Relaxed crystal structures

KCuO (I41/amd), relaxed in r2SCAN:
{"group": "I4_1/amd", "origin": 2, "cell": {"a": 4.875, "c": 21.742}, "sites": [["K", "4a", 0, 0.75, 0.125], ["K", "4b", 0, 0.25, 0.375], ["Cu", "8d", 0, 0, 0.5], ["O", "8e", 0, 0.25, 0.563]]}

Li3CuO2 (P42/mcm), relaxed in r2SCAN:
{"group": "P4_2/mcm", "cell": {"a": 4.698, "c": 5.001}, "sites": [["Li", "2d", 0.5, 0.5, 0.25], ["Li", "4e", 0, 0.5, 0.25], ["Cu", "2a", 0, 0, 0], ["O", "4i", 0.2772, 0.2772, 0]]}

Li8Cu2O5 (I4/m), relaxed in r2SCAN:
{"group": "I4/m", "cell": {"a": 7.37, "c": 4.92}, "sites": [["Li", "16i", 0.0942, 0.2029, 0.2462], ["Cu", "4c", 0, 0.5, 0], ["O", "2a", 0, 0, 0], ["O", "8h", 0.2233, 0.3854, 0]]}

RbCuO (I41/amd), relaxed in r2SCAN:
{"group": "I4_1/amd", "origin": 2, "cell": {"a": 5.041, "c": 22.528}, "sites": [["Rb", "4a", 0, 0.75, 0.125], ["Rb", "4b", 0, 0.25, 0.375], ["Cu", "8d", 0, 0, 0.5], ["O", "8e", 0, 0.25, 0.559]]}
